Relaxed structures from a DFT study of one Sc atom on free-standing monolayer 1H-TaS2 with one S vacancy in the upper face

They can include metastable forms and reference structures, such as a clean host or a free molecule. Learned potentials proposed many of the starting structures, and made any amorphous part.

A slab (S31ScTa16), relaxed in rev-vdW-DF2:
48
Lattice="13.3021 0 0 -6.6511 11.52 0 0 0 17" pbc="T T F"
S 6.637 11.48 6.532
S -1.666 2.908 6.627
S 1.663 2.915 6.644
S 4.974 8.62 6.606
S 8.314 8.621 6.598
S -3.298 11.511 6.604
S 3.292 11.507 6.595
S 6.645 0.002 6.723
S 4.985 2.88 6.684
S 8.3 2.881 6.706
S 0.006 5.742 6.678
S 6.647 5.747 6.685
S 3.325 5.763 6.698
S 9.968 5.76 6.709
S -1.654 8.627 6.672
S 1.656 8.623 6.655
Ta 1.616 0.938 8.045
Ta 11.664 0.95 8.05
Ta 6.652 9.569 8.104
Ta 8.378 0.945 8.249
Ta 4.948 0.968 8.245
Ta -0.01 3.82 8.238
Ta 3.336 3.839 8.239
Ta 9.997 3.812 8.241
Ta -1.626 6.704 8.247
Ta 1.639 6.723 8.248
Ta 5.007 6.747 8.242
Ta 8.282 6.753 8.238
Ta 0.028 9.546 8.248
Ta -3.355 9.592 8.18
Ta 3.343 9.595 8.187
Ta 6.632 3.851 8.263
S -3.468 11.506 9.737
S 1.694 2.826 9.804
S 11.605 2.822 9.823
S 4.978 2.871 9.821
S 8.306 2.874 9.803
S 0.003 5.72 9.826
S 3.336 5.771 9.795
S 6.648 5.772 9.815
S 9.954 5.768 9.782
S -1.704 8.657 9.786
S 1.702 8.652 9.81
S 5.032 8.721 9.76
S 8.261 8.721 9.761
S -0.008 11.518 9.784
S 3.466 11.5 9.753
Sc 0.004 1.239 10.468

A slab (S31ScTa16), relaxed in rev-vdW-DF2:
48
Lattice="13.3021 0 0 -6.6511 11.52 0 0 0 17" pbc="T T F"
S -1.692 2.94 6.348
S -3.274 11.496 6.323
S 3.271 11.497 6.326
S 6.65 0.003 6.401
S 1.678 2.936 6.357
S 5.003 2.904 6.379
S 8.299 2.905 6.378
S -0.005 5.767 6.431
S -1.683 8.631 6.398
S 1.679 8.632 6.406
S 8.297 8.594 6.449
S 3.348 5.769 6.495
S 6.649 5.775 6.5
S 9.952 5.772 6.491
S 5.005 8.592 6.454
S -0.005 0.024 7.014
Ta 4.985 0.99 7.943
Ta 8.311 0.995 7.942
Ta 1.927 1.075 7.898
Ta 11.378 1.091 7.892
Ta -0.005 3.837 7.955
Ta 3.362 3.788 7.995
Ta 6.651 3.801 7.96
Ta 9.931 3.801 7.995
Ta 1.645 6.748 8.004
Ta -1.656 6.751 8.003
Ta 6.653 9.4 8.021
Ta -3.305 9.616 7.964
Ta -0.012 9.587 7.953
Ta 3.304 9.618 7.964
Ta 4.984 6.717 8.07
Ta 8.311 6.714 8.069
S 3.341 0.001 9.546
S 6.651 0.005 9.492
S 9.961 0.007 9.539
S 1.627 2.849 9.539
S -1.641 2.852 9.541
S -0.005 5.733 9.55
S 1.643 8.67 9.544
S 5.002 2.847 9.554
S 8.3 2.849 9.557
S 6.648 5.576 9.634
S -3.301 5.738 9.58
S 3.298 5.735 9.577
S -4.852 8.741 9.634
S -1.645 8.668 9.553
S 4.853 8.747 9.637
Sc 6.652 7.649 10.677

A slab (S31ScTa16), relaxed in rev-vdW-DF2:
48
Lattice="13.3021 0 0 -6.6511 11.52 0 0 0 17" pbc="T T F"
S 3.353 0.007 6.218
S 9.943 0.016 6.216
S -1.688 2.927 6.238
S 1.683 2.92 6.237
S -4.947 8.581 6.187
S 4.948 8.589 6.19
S 6.648 0.022 6.323
S 5.003 2.89 6.282
S 8.299 2.888 6.285
S 3.349 5.747 6.29
S 6.652 5.729 6.269
S 9.954 5.746 6.288
S -0.003 5.764 6.315
S -1.663 8.651 6.254
S 1.669 8.65 6.251
S 6.642 11.471 6.767
Ta 6.66 9.306 7.742
Ta 1.836 1.051 7.765
Ta 11.462 1.062 7.764
Ta -0.002 3.831 7.821
Ta 3.335 3.836 7.844
Ta 9.954 3.84 7.848
Ta -1.705 6.742 7.819
Ta 1.703 6.742 7.815
Ta 5.041 6.73 7.838
Ta 8.269 6.727 7.84
Ta -3.35 9.586 7.805
Ta 0.004 9.573 7.83
Ta 3.343 9.597 7.804
Ta 4.95 1.003 7.86
Ta 8.348 0.999 7.862
Ta 6.649 3.851 7.856
S 6.646 0.001 9.384
S 4.997 2.892 9.43
S 8.301 2.889 9.431
S -0.002 5.824 9.415
S 3.338 5.767 9.396
S 6.651 5.759 9.425
S 9.965 5.766 9.404
S -4.993 8.671 9.406
S -1.687 8.66 9.391
S 1.691 8.657 9.39
S 4.994 8.679 9.398
S -3.377 11.491 9.399
S 3.376 11.497 9.399
S 1.679 2.852 9.459
S 11.614 2.857 9.461
Sc -0.003 3.902 10.813

A slab (S31ScTa16), relaxed in rev-vdW-DF2:
48
Lattice="13.3021 0 0 -6.6511 11.52 0 0 0 17" pbc="T T F"
Sc -4.972 10.55 6.305
S 13.178 0.072 7.322
S 3.44 0.083 7.44
S 1.678 2.886 7.445
S 8.299 8.499 7.441
S 4.991 8.625 7.445
S 6.676 0.032 7.491
S 9.955 0.048 7.514
S 11.587 2.875 7.513
S 9.961 5.722 7.491
S -0.01 5.774 7.498
S 3.343 5.75 7.476
S -1.64 8.627 7.473
S 1.646 8.642 7.499
S 5.005 2.894 7.554
S 8.323 2.874 7.561
S 6.648 5.738 7.554
Ta 1.595 0.94 8.949
Ta 6.634 9.669 8.949
Ta 11.707 0.921 9.036
Ta -0.003 3.807 9.024
Ta 1.697 6.701 9.049
Ta -3.313 9.593 9.007
Ta 3.352 9.62 9.025
Ta 5.066 0.961 9.108
Ta 8.271 0.962 9.117
Ta 6.669 3.829 9.146
Ta 3.32 3.866 9.072
Ta 9.954 3.876 9.117
Ta -1.708 6.699 9.055
Ta 4.964 6.712 9.072
Ta 8.352 6.652 9.108
Ta -0.005 9.65 9.055
S 3.224 0.009 10.527
S 8.256 8.723 10.527
S 10.051 0.003 10.61
S 1.626 2.784 10.566
S 11.675 2.815 10.609
S -0.003 5.755 10.59
S -1.68 8.65 10.589
S 1.665 8.645 10.59
S 5.053 8.72 10.567
S 4.95 2.877 10.658
S 8.339 2.865 10.69
S -3.311 5.775 10.695
S 3.318 5.764 10.654
S 6.634 5.794 10.658
S -0.006 11.5 10.695

A slab (S31ScTa16), relaxed in rev-vdW-DF2:
48
Lattice="13.3021 0 0 -6.6511 11.52 0 0 0 17" pbc="T T F"
Sc -0.005 1.676 6.427
S 1.781 2.984 7.236
S 11.513 2.984 7.235
S 5.018 2.896 7.348
S 8.278 2.892 7.349
S -0.001 5.787 7.3
S 1.689 8.642 7.348
S -3.318 11.501 7.288
S 3.311 11.506 7.281
S 6.647 0.011 7.355
S 3.367 5.781 7.381
S 6.65 5.753 7.358
S 9.932 5.782 7.377
S -1.69 8.646 7.351
S 4.977 8.608 7.357
S 8.322 8.606 7.355
S 6.648 11.413 8.011
Ta -0.007 3.885 8.841
Ta 4.952 0.982 8.895
Ta 8.343 0.971 8.894
Ta 1.89 1.108 8.908
Ta 11.404 1.102 8.905
Ta 3.34 3.833 8.92
Ta 9.956 3.833 8.917
Ta 6.651 3.866 8.926
Ta -1.654 6.703 8.906
Ta 1.653 6.708 8.907
Ta -3.333 9.615 8.92
Ta 0.002 9.581 8.898
Ta 3.329 9.622 8.915
Ta 5.044 6.716 8.96
Ta 8.258 6.715 8.957
Ta 6.656 9.272 9.009
S 6.648 0.013 10.434
S -1.63 2.892 10.472
S 1.621 2.894 10.477
S 4.99 2.872 10.477
S 8.309 2.869 10.474
S -0.002 5.732 10.452
S 6.651 5.725 10.538
S -3.321 5.755 10.475
S 3.318 5.755 10.477
S -1.667 8.639 10.466
S 1.669 8.639 10.466
S -3.343 11.514 10.505
S 3.341 11.515 10.506
S -4.934 8.636 10.573
S 4.93 8.643 10.566

A slab (S31ScTa16), relaxed in rev-vdW-DF2:
48
Lattice="13.3021 0 0 -6.6511 11.52 0 0 0 17" pbc="T T F"
Sc -5.206 10.686 6.429
S 3.463 0.059 7.252
S 1.642 2.906 7.298
S 8.331 8.491 7.252
S -1.65 8.633 7.315
S 4.956 8.645 7.298
S 6.674 0.036 7.39
S 9.922 0.019 7.364
S 5.002 2.91 7.358
S 8.289 2.895 7.365
S 11.596 2.918 7.364
S -0.022 5.743 7.366
S 6.632 5.733 7.358
S 9.957 5.723 7.39
S 3.324 5.761 7.369
S 1.667 8.668 7.365
S 13.194 0.063 7.995
Ta 4.978 0.987 8.933
Ta 1.883 1.09 8.919
Ta -0.006 3.823 8.927
Ta 3.31 3.806 8.907
Ta 6.655 3.838 8.938
Ta -1.689 6.742 8.92
Ta 1.637 6.735 8.912
Ta 8.286 6.716 8.932
Ta 5.011 6.751 8.907
Ta 6.649 9.345 8.919
Ta -3.297 9.584 8.859
Ta -0.032 9.612 8.92
Ta 3.338 9.614 8.927
Ta 8.315 1.027 8.967
Ta 11.348 1.128 9.004
Ta 9.92 3.806 8.967
S 3.326 5.76 10.445
S 6.629 0.009 10.49
S 1.634 2.875 10.515
S 4.969 2.897 10.491
S -0.016 5.761 10.474
S 6.627 5.769 10.491
S 9.959 5.775 10.49
S -4.974 8.672 10.488
S -1.696 8.659 10.468
S 1.654 8.654 10.474
S 4.979 8.668 10.515
S -3.346 11.492 10.488
S -1.656 2.934 10.57
S 8.268 2.907 10.551
S 3.282 11.487 10.571

A slab (S31ScTa16), relaxed in rev-vdW-DF2:
48
Lattice="13.3021 0 0 -6.6511 11.52 0 0 0 17" pbc="T T F"
Sc 4.966 10.553 6.304
S 0.126 0.074 7.311
S 9.862 0.087 7.449
S 11.619 2.885 7.449
S 5.004 8.502 7.441
S 8.307 8.625 7.448
S 3.344 0.046 7.509
S 6.619 0.031 7.488
S 1.709 2.877 7.505
S 3.337 5.722 7.485
S 9.954 5.748 7.475
S 0.009 5.777 7.497
S -1.647 8.641 7.499
S 1.639 8.627 7.467
S 4.97 2.875 7.557
S 8.291 2.895 7.563
S 6.652 5.74 7.562
Ta 6.669 9.677 8.949
Ta 1.597 0.924 9.027
Ta 11.718 0.938 8.951
Ta 0.006 3.81 9.021
Ta -1.697 6.698 9.048
Ta -3.34 9.614 9.024
Ta 3.314 9.594 9.005
Ta 5.026 0.964 9.113
Ta 8.226 0.957 9.114
Ta 6.625 3.823 9.15
Ta 3.341 3.88 9.111
Ta 9.984 3.868 9.077
Ta 1.713 6.704 9.052
Ta 4.944 6.653 9.108
Ta 8.348 6.713 9.076
Ta 0.02 9.652 9.053
S 10.075 0.012 10.521
S 5.045 8.722 10.525
S 3.241 0.001 10.606
S 1.622 2.813 10.607
S 11.675 2.783 10.565
S 0.003 5.758 10.586
S -1.666 8.645 10.588
S 1.676 8.648 10.589
S 8.244 8.727 10.565
S 4.947 2.864 10.69
S 8.345 2.88 10.658
S -3.321 5.766 10.66
S 3.302 5.771 10.694
S 6.662 5.796 10.655
S -0.011 11.497 10.696

A slab (S31ScTa16), relaxed in rev-vdW-DF2:
48
Lattice="13.3021 0 0 -6.6511 11.52 0 0 0 17" pbc="T T F"
S 1.643 2.936 6.434
S -3.283 11.482 6.427
S 6.669 0.005 6.525
S -1.64 2.876 6.494
S 5.03 2.904 6.463
S 8.332 2.896 6.527
S 0.015 5.761 6.534
S 3.338 5.775 6.524
S 6.67 5.768 6.524
S -1.653 8.65 6.535
S -4.98 8.664 6.494
S 1.697 8.662 6.548
S 4.966 8.674 6.523
S 3.342 11.492 6.528
S -3.327 5.762 6.567
Ta 4.975 1.017 8.044
Ta 1.961 1.126 7.991
Ta 3.368 3.8 8.041
Ta 8.32 0.987 8.084
Ta 11.41 1.1 8.094
Ta -0.006 3.831 8.084
Ta 6.64 3.833 8.075
Ta 9.993 3.816 8.106
Ta -1.634 6.734 8.102
Ta 1.679 6.74 8.093
Ta 5.013 6.717 8.08
Ta 8.288 6.747 8.106
Ta 6.649 9.335 8.09
Ta -3.331 9.605 8.08
Ta 0.03 9.607 8.095
Ta 3.295 9.59 8.159
S 0.102 0.062 8.987
S 3.37 0.016 9.645
S 6.621 0.033 9.623
S 1.696 2.912 9.643
S 5.005 2.89 9.643
S 3.34 5.72 9.62
S -3.326 5.764 9.645
S -1.67 8.667 9.649
S -1.646 2.905 9.719
S 8.297 2.911 9.652
S 0.023 5.742 9.652
S 6.664 5.733 9.653
S -4.957 8.65 9.712
S 1.65 8.634 9.7
S 9.835 0.064 9.765
S 4.969 8.492 9.764
Sc 5.208 10.692 10.573

A slab (S31ScTa16), relaxed in rev-vdW-DF2:
48
Lattice="13.3021 0 0 -6.6511 11.52 0 0 0 17" pbc="T T F"
S 8.107 2.623 6.368
S -3.166 5.876 6.398
S -4.822 8.525 6.384
S 4.889 8.591 6.362
S 4.933 2.806 6.52
S 6.581 5.792 6.45
S 3.27 5.738 6.609
S -1.581 8.537 6.641
S 1.555 8.474 6.552
S -3.248 11.456 6.572
S 0.029 11.406 6.684
S 1.612 2.907 6.764
S -0.027 5.488 6.852
S 10.08 0.008 6.981
S -6.514 11.506 7.176
Ta 9.485 4.004 7.608
S 11.538 2.679 7.706
Ta 6.701 9.261 7.766
Ta 6.559 3.902 8.004
Ta 8.274 6.648 8.042
Ta 3.148 9.401 8.019
Ta 4.971 6.753 8.076
Ta -3.262 9.503 8.133
Ta 2.012 1.036 8.209
Ta 5.01 0.955 8.186
Ta 3.438 3.839 8.172
Ta 8.21 0.919 8.304
Ta -1.602 6.667 8.257
Ta 1.673 6.653 8.258
Ta -0.005 9.514 8.254
Ta 0.212 3.762 8.675
Sc 11.726 0.425 8.937
S 8.085 2.995 9.624
S 9.994 5.485 9.639
S 6.612 5.82 9.622
S 8.267 8.615 9.58
S 5.035 9.045 9.569
S 5.08 2.885 9.711
S 3.421 5.792 9.735
S -1.689 8.571 9.806
S 1.721 8.624 9.792
S -3.281 11.372 9.784
S -0.071 11.459 9.811
S 2.064 2.816 9.913
Ta 10.475 2.929 9.898
S 0.051 5.771 9.974
S 9.736 0.607 10.373
S -0.678 2.306 10.638

A slab (S31ScTa16), relaxed in rev-vdW-DF2:
48
Lattice="13.3021 0 0 -6.6511 11.52 0 0 0 17" pbc="T T F"
S 2.847 11.196 6.105
S 8.231 2.816 6.342
S -3.306 5.955 6.455
S -0.214 11.433 6.539
S 6.633 5.78 6.603
S 1.488 8.422 6.554
S 5.117 8.874 6.618
S 4.978 2.862 6.672
S 3.325 5.684 6.699
S -1.752 8.647 6.668
S 3.227 0.013 6.803
S -5.035 8.803 6.756
S 1.586 2.813 6.947
S -0.063 5.558 6.854
Sc 11.608 0.133 6.998
S 11.75 2.665 7.077
Ta 9.786 3.975 7.735
Ta 8.212 0.853 7.871
Ta 3.15 9.358 8.006
Ta 6.734 3.809 8.129
Ta 8.277 6.746 8.149
Ta -1.68 6.765 8.243
Ta 5.015 6.777 8.185
Ta -0.08 9.553 8.186
Ta 5.037 0.969 8.256
Ta 3.416 3.812 8.318
Ta 1.678 6.655 8.268
Ta -3.316 9.599 8.348
Ta 6.697 9.378 8.525
Ta 1.959 1.025 8.566
Ta 0.071 3.803 8.672
S 13.063 0.217 9.096
S 3.356 11.411 9.264
Ta 11.07 2.029 9.373
S 8.647 2.727 9.572
S 9.941 5.636 9.6
S 6.683 5.717 9.701
S 1.637 8.618 9.749
S 0.14 11.517 9.679
S 5.182 2.885 9.8
S 3.415 5.776 9.795
S 4.847 8.62 9.831
S -0.018 5.887 9.921
S -1.632 8.618 9.851
S -4.924 8.535 9.959
S -3.146 11.489 10.015
S 1.893 2.924 10.087
S -1.014 3.146 10.895

A slab (S31ScTa16), relaxed in rev-vdW-DF2:
48
Lattice="13.3021 0 0 -6.6511 11.52 0 0 0 17" pbc="T T F"
S 4.123 9.162 6.011
S 7.621 7.877 6.341
S 9.968 0.319 7.192
Ta 5.358 7.685 7.183
S -1.608 3.031 7.324
S -3.193 5.785 7.332
S 1.372 8.614 7.273
S 0.024 5.794 7.41
S 6.621 0.092 7.524
S 8.31 2.923 7.492
S 1.797 2.962 7.482
Sc -4.818 9.755 7.525
S 5.028 2.884 7.609
S 6.519 5.526 7.596
S 3.507 5.946 7.622
S -1.918 8.783 7.725
S 3.435 0.042 7.778
S 6.739 11.307 8.266
Ta 3.178 9.745 8.371
Ta 8.379 6.551 8.729
Ta 11.605 1.206 8.838
Ta 8.354 0.999 9.009
Ta 0.044 3.89 9.01
Ta 10.02 3.897 8.995
Ta -1.547 6.737 9.029
Ta 1.603 6.779 9.004
Ta 0.045 9.692 9.049
Ta 1.798 1.258 9.143
Ta 5.084 1.062 9.24
Ta 6.747 3.765 9.204
Ta 3.398 3.873 9.16
S 5.167 8.66 9.344
Ta 5.046 6.277 9.646
S -4.938 8.759 9.803
Ta -2.852 9.886 9.788
S 3.565 11.395 10.279
S 1.93 8.772 10.355
S -3.293 5.864 10.482
S -1.612 2.905 10.553
S 0.029 5.785 10.609
S 6.819 0.026 10.685
S 8.499 2.842 10.65
S 1.644 3.022 10.723
S 5.046 2.98 10.806
S 3.126 5.833 10.85
S 6.996 5.793 10.794
S -1.335 8.537 10.884
S 3.298 0.313 10.989

A slab (S31ScTa16), relaxed in rev-vdW-DF2:
48
Lattice="13.3021 0 0 -6.6511 11.52 0 0 0 17" pbc="T T F"
S 0.029 0.05 6.532
S 3.344 0.028 6.602
S 9.956 0.007 6.629
S -1.664 2.932 6.598
S 1.677 2.92 6.611
S -4.963 8.637 6.605
S 4.962 8.64 6.648
S 6.651 0.026 6.712
S 5 2.906 6.688
S 8.31 2.91 6.711
S -3.326 5.782 6.726
S 0.017 5.791 6.657
S 3.327 5.777 6.699
S 6.654 5.781 6.686
S -1.643 8.656 6.677
S 1.685 8.66 6.68
Ta 6.653 9.67 8.046
Ta 1.688 0.991 8.109
Ta 11.666 0.962 8.054
Ta 4.949 0.988 8.242
Ta 8.355 0.973 8.245
Ta 0.014 3.846 8.191
Ta 3.317 3.833 8.245
Ta 4.997 6.726 8.241
Ta 8.292 6.768 8.247
Ta -3.331 9.648 8.183
Ta 0.039 9.594 8.25
Ta 3.341 9.637 8.241
Ta 10.028 3.809 8.252
Ta 6.634 3.87 8.267
Ta -1.598 6.737 8.251
Ta 1.653 6.757 8.251
S -5.044 8.788 9.739
S 3.231 0.023 9.763
S 6.636 0.033 9.785
S 10.016 0.076 9.828
S -1.57 2.786 9.758
S 1.619 2.82 9.762
S 4.98 2.894 9.819
S 8.319 2.908 9.805
S 0.015 5.739 9.815
S -3.325 5.786 9.787
S 3.325 5.764 9.8
S 6.658 5.792 9.824
S -1.694 8.684 9.786
S 1.703 8.674 9.83
S 5.056 8.658 9.805
Sc 5.587 10.914 10.469

A slab (S31ScTa16), relaxed in rev-vdW-DF2:
48
Lattice="13.3021 0 0 -6.6511 11.52 0 0 0 17" pbc="T T F"
S 8.092 2.789 6.4
S -3.265 5.998 6.432
S -4.956 8.69 6.561
S 3.297 0.029 6.68
S 4.944 2.897 6.72
S 6.592 5.749 6.683
S -1.639 8.664 6.689
S 4.912 8.674 6.73
S -0.104 11.445 6.657
S -1.567 2.946 6.842
S 3.342 5.774 6.825
S 1.656 8.591 6.797
S 1.622 2.924 6.859
S 0.029 5.653 6.883
S 10.027 0.056 6.959
Ta 9.713 3.974 7.604
Ta 8.286 6.738 8.147
Ta 6.725 9.354 8.142
S 12.972 0.192 8.204
Ta 8.102 0.853 8.198
Ta 6.68 3.788 8.225
Ta -1.663 6.764 8.244
Ta -3.321 9.615 8.244
Ta 1.918 1.044 8.344
Ta 4.974 0.995 8.285
Ta 5.061 6.748 8.341
Ta -0.04 9.561 8.32
Ta 3.402 3.849 8.372
Ta 1.693 6.695 8.404
Ta 3.226 9.546 8.38
Ta 0.055 3.778 8.586
Ta 10.917 1.672 8.742
S 8.718 2.823 9.578
S 9.975 5.613 9.566
S 6.768 5.702 9.798
S -4.968 8.626 9.803
S 5.102 2.871 9.88
S 3.41 5.774 9.932
S -1.711 8.615 9.854
S 1.604 8.607 9.947
S 5.038 8.743 9.945
S -3.306 11.461 9.917
S -0.067 11.518 9.861
S 1.825 2.847 10.003
S -0.072 5.757 9.956
S 3.06 11.391 10.097
Sc 5.436 11.245 10.51
S -1.115 2.378 10.6

A slab (S31ScTa16), relaxed in rev-vdW-DF2:
48
Lattice="13.3021 0 0 -6.6511 11.52 0 0 0 17" pbc="T T F"
S -1.649 2.926 6.43
S 8.275 2.899 6.449
S 3.29 11.479 6.43
S 6.636 0 6.51
S 1.64 2.867 6.486
S 4.976 2.889 6.509
S -0.009 5.753 6.526
S 6.634 5.761 6.509
S 9.966 5.767 6.51
S 1.661 8.646 6.526
S -4.967 8.665 6.513
S -1.689 8.651 6.533
S 4.985 8.66 6.486
S -3.34 11.484 6.513
S 3.332 5.752 6.555
Ta 8.322 1.019 8.033
Ta 11.355 1.12 7.997
Ta 9.926 3.798 8.033
Ta 4.985 0.979 8.067
Ta 1.889 1.082 8.083
Ta 0 3.815 8.074
Ta 3.318 3.798 8.093
Ta 6.661 3.83 8.061
Ta -1.681 6.734 8.081
Ta 1.643 6.728 8.088
Ta 5.018 6.742 8.093
Ta 8.292 6.708 8.067
Ta 6.655 9.337 8.083
Ta -3.291 9.576 8.141
Ta -0.025 9.603 8.081
Ta 3.344 9.606 8.074
S 13.2 0.055 9.005
S 6.681 0.028 9.61
S 9.929 0.011 9.637
S 5.009 2.902 9.642
S 8.295 2.887 9.634
S 11.602 2.91 9.637
S -0.015 5.735 9.636
S 6.639 5.725 9.642
S 9.964 5.715 9.61
S 3.331 5.753 9.63
S 1.674 8.66 9.636
S 3.471 0.052 9.748
S 1.649 2.898 9.702
S 8.338 8.482 9.748
S -1.643 8.625 9.685
S 4.962 8.637 9.702
Sc -5.198 10.677 10.57

A slab (S31ScTa16), relaxed in rev-vdW-DF2:
48
Lattice="13.3021 0 0 -6.6511 11.52 0 0 0 17" pbc="T T F"
Sc -3.305 9.584 6.202
S 3.322 0.054 7.543
S 8.262 8.61 7.542
S 6.617 0.038 7.63
S 9.897 0.005 7.561
S 1.632 2.934 7.584
S 4.97 2.914 7.607
S 8.265 2.905 7.595
S 11.592 2.941 7.56
S -0.042 5.766 7.632
S 6.609 5.753 7.607
S 9.923 5.765 7.63
S -1.635 8.62 7.593
S 4.923 8.634 7.584
S 1.633 8.668 7.632
S 3.293 5.775 7.661
S 13.284 0.007 8.265
Ta 11.364 1.117 9.127
Ta 4.947 1.004 9.188
Ta 8.304 1.026 9.182
Ta 1.849 1.15 9.203
Ta 3.314 3.81 9.193
Ta 9.912 3.81 9.182
Ta -0.051 3.852 9.18
Ta 6.624 3.851 9.181
Ta -1.717 6.707 9.207
Ta 1.605 6.749 9.203
Ta 5.005 6.739 9.193
Ta 8.252 6.728 9.188
Ta 6.576 9.338 9.203
Ta -3.356 9.614 9.181
Ta -0.019 9.648 9.207
Ta 3.287 9.633 9.18
S 6.62 0.043 10.741
S 3.298 5.772 10.73
S 9.921 5.76 10.741
S -1.695 8.655 10.722
S 9.955 0.007 10.762
S 1.594 2.909 10.798
S 4.968 2.901 10.762
S 8.269 2.902 10.766
S 11.619 2.89 10.763
S -0.045 5.762 10.76
S 6.62 5.761 10.762
S -5.005 8.672 10.771
S 1.636 8.672 10.76
S 4.926 8.68 10.798
S -3.365 11.513 10.771
